Relaxed structures: F-43m Li2AgSb(110) on P213 RuGe(110)

1 cell of Li2AgSb(110) on 1 of RuGe(110), with [1-10] along [001]; the film is strained by +4.0% and +4.0% in the plane and −1.5% along its normal. The learned potential PET-MAD placed the film on the substrate, for up to three pairs of terminations. DFT then relaxed up to 6 Å on each side of the interface, with the rest of the substrate held and the rest of the film rigid, and the same atoms of each slab alone.

The interface (10 Ag, 28 Ge, 20 Li, 28 Ru and 10 Sb atoms), relaxed in r2SCAN+rVV10:
96
Lattice="4.8428 0 0 0 6.8488 0 0 0 60.48" pbc="T T F"
Ge 1.743 0.163 7.482
Ru 4.217 0.81 8.112
Ge 0.674 2.879 8.094
Ru 3.047 3.296 8.874
Ru 0.721 5.174 8.942
Ge 3.228 5.678 9.482
Ru 1.825 0.894 9.82
Ge 4.084 1.656 10.387
Ge 1.635 3.453 10.84
Ru 4.193 4.269 11.439
Ge 0.794 6.213 11.446
Ru 3.038 6.841 12.307
Ru 0.634 1.712 12.357
Ge 3.213 2.304 13.166
Ru 1.8 4.303 13.166
Ge 4.051 5.137 13.758
Ge 1.629 0 14.286
Ru 4.222 0.834 14.878
Ge 0.792 2.832 14.878
Ru 3.042 3.424 15.712
Ru 0.621 5.137 15.757
Ru 1.8 0.878 16.591
Ge 3.213 5.729 16.591
Ge 4.051 1.712 17.183
Ge 1.629 3.424 17.711
Ru 4.222 4.258 18.303
Ge 0.792 6.257 18.303
Ru 3.042 0 19.137
Ru 0.621 1.712 19.181
Ge 3.213 2.304 20.015
Ru 1.8 4.303 20.015
Ge 4.051 5.137 20.607
Ge 1.629 0 21.135
Ru 4.222 0.834 21.727
Ge 0.792 2.832 21.727
Ru 3.042 3.424 22.561
Ru 0.621 5.137 22.605
Ru 1.8 0.878 23.439
Ge 3.213 5.729 23.439
Ge 4.051 1.712 24.032
Ge 1.629 3.424 24.559
Ru 4.222 4.258 25.152
Ge 0.792 6.257 25.152
Ru 3.051 0.001 25.982
Ru 0.628 1.718 26.013
Ge 3.227 2.34 26.851
Ru 1.785 4.306 26.866
Ge 4.077 5.117 27.464
Ge 1.625 0.048 27.947
Ru 4.228 0.848 28.52
Ge 0.83 2.885 28.708
Ru 3.112 3.451 29.391
Ru 0.677 5.228 29.483
Ge 3.18 5.753 30.096
Ru 1.769 0.919 30.268
Ge 4.149 1.762 30.777
Li 1.435 3.252 31.502
Li 3.749 4.054 32.206
Sb 0.756 6.034 32.206
Ag 3.115 0.565 32.811
Li 0.813 0.949 34.439
Ag 0.932 4.152 34.563
Sb 3.295 2.612 34.667
Li 3.364 5.716 34.734
Ag 3.179 0.787 36.9
Li 0.756 2.522 36.899
Li 3.176 4.22 36.901
Sb 0.757 5.945 36.9
Li 0.755 0.795 39.194
Sb 3.178 2.52 39.192
Ag 0.757 4.212 39.193
Li 3.177 5.946 39.191
Ag 3.179 0.787 41.485
Li 0.756 2.522 41.484
Li 3.176 4.22 41.486
Sb 0.757 5.945 41.484
Li 0.755 0.795 43.778
Sb 3.178 2.52 43.776
Ag 0.757 4.212 43.777
Li 3.177 5.946 43.776
Ag 3.179 0.787 46.069
Li 0.756 2.522 46.068
Li 3.176 4.22 46.07
Sb 0.757 5.945 46.069
Li 0.755 0.795 48.363
Sb 3.178 2.52 48.361
Ag 0.757 4.212 48.362
Li 3.177 5.946 48.361
Li 0.75 2.385 50.483
Li 3.172 4.078 50.641
Ag 3.175 0.884 50.709
Sb 0.752 6.027 50.728
Ag 0.754 3.95 52.599
Li 3.176 5.775 52.705
Li 0.754 1.15 53.003
Sb 3.176 2.587 53.057

The strained slab of F-43m Li2AgSb(110) alone (10 Ag, 20 Li and 10 Sb atoms), relaxed in r2SCAN+rVV10:
40
Lattice="4.8428 0 0 0 6.8488 0 0 0 34.56" pbc="T T F"
Li 3.192 4.607 6.902
Sb 0.785 6.07 6.854
Li 0.775 2.335 7.223
Ag 3.2 0.576 7.315
Sb 3.304 2.647 9.188
Ag 0.969 4.356 9.186
Li 1.004 0.66 9.287
Li 3.463 5.825 9.392
Ag 3.179 0.819 11.549
Li 0.756 2.553 11.548
Sb 0.757 5.976 11.549
Li 3.176 4.251 11.551
Li 0.755 0.826 13.843
Sb 3.178 2.551 13.841
Ag 0.757 4.243 13.842
Li 3.177 5.977 13.841
Ag 3.179 0.819 16.134
Li 0.756 2.553 16.133
Li 3.176 4.251 16.135
Sb 0.757 5.976 16.133
Li 0.755 0.826 18.427
Sb 3.178 2.551 18.425
Ag 0.757 4.243 18.426
Li 3.177 5.977 18.425
Ag 3.179 0.819 20.718
Li 0.756 2.553 20.717
Li 3.176 4.251 20.72
Sb 0.757 5.976 20.718
Li 0.755 0.826 23.012
Sb 3.178 2.551 23.01
Ag 0.757 4.243 23.011
Li 3.177 5.977 23.01
Li 0.75 2.416 25.132
Li 3.172 4.109 25.29
Ag 3.175 0.916 25.358
Sb 0.752 6.058 25.378
Ag 0.754 3.981 27.248
Li 3.176 5.806 27.354
Li 0.754 1.181 27.652
Sb 3.176 2.618 27.706
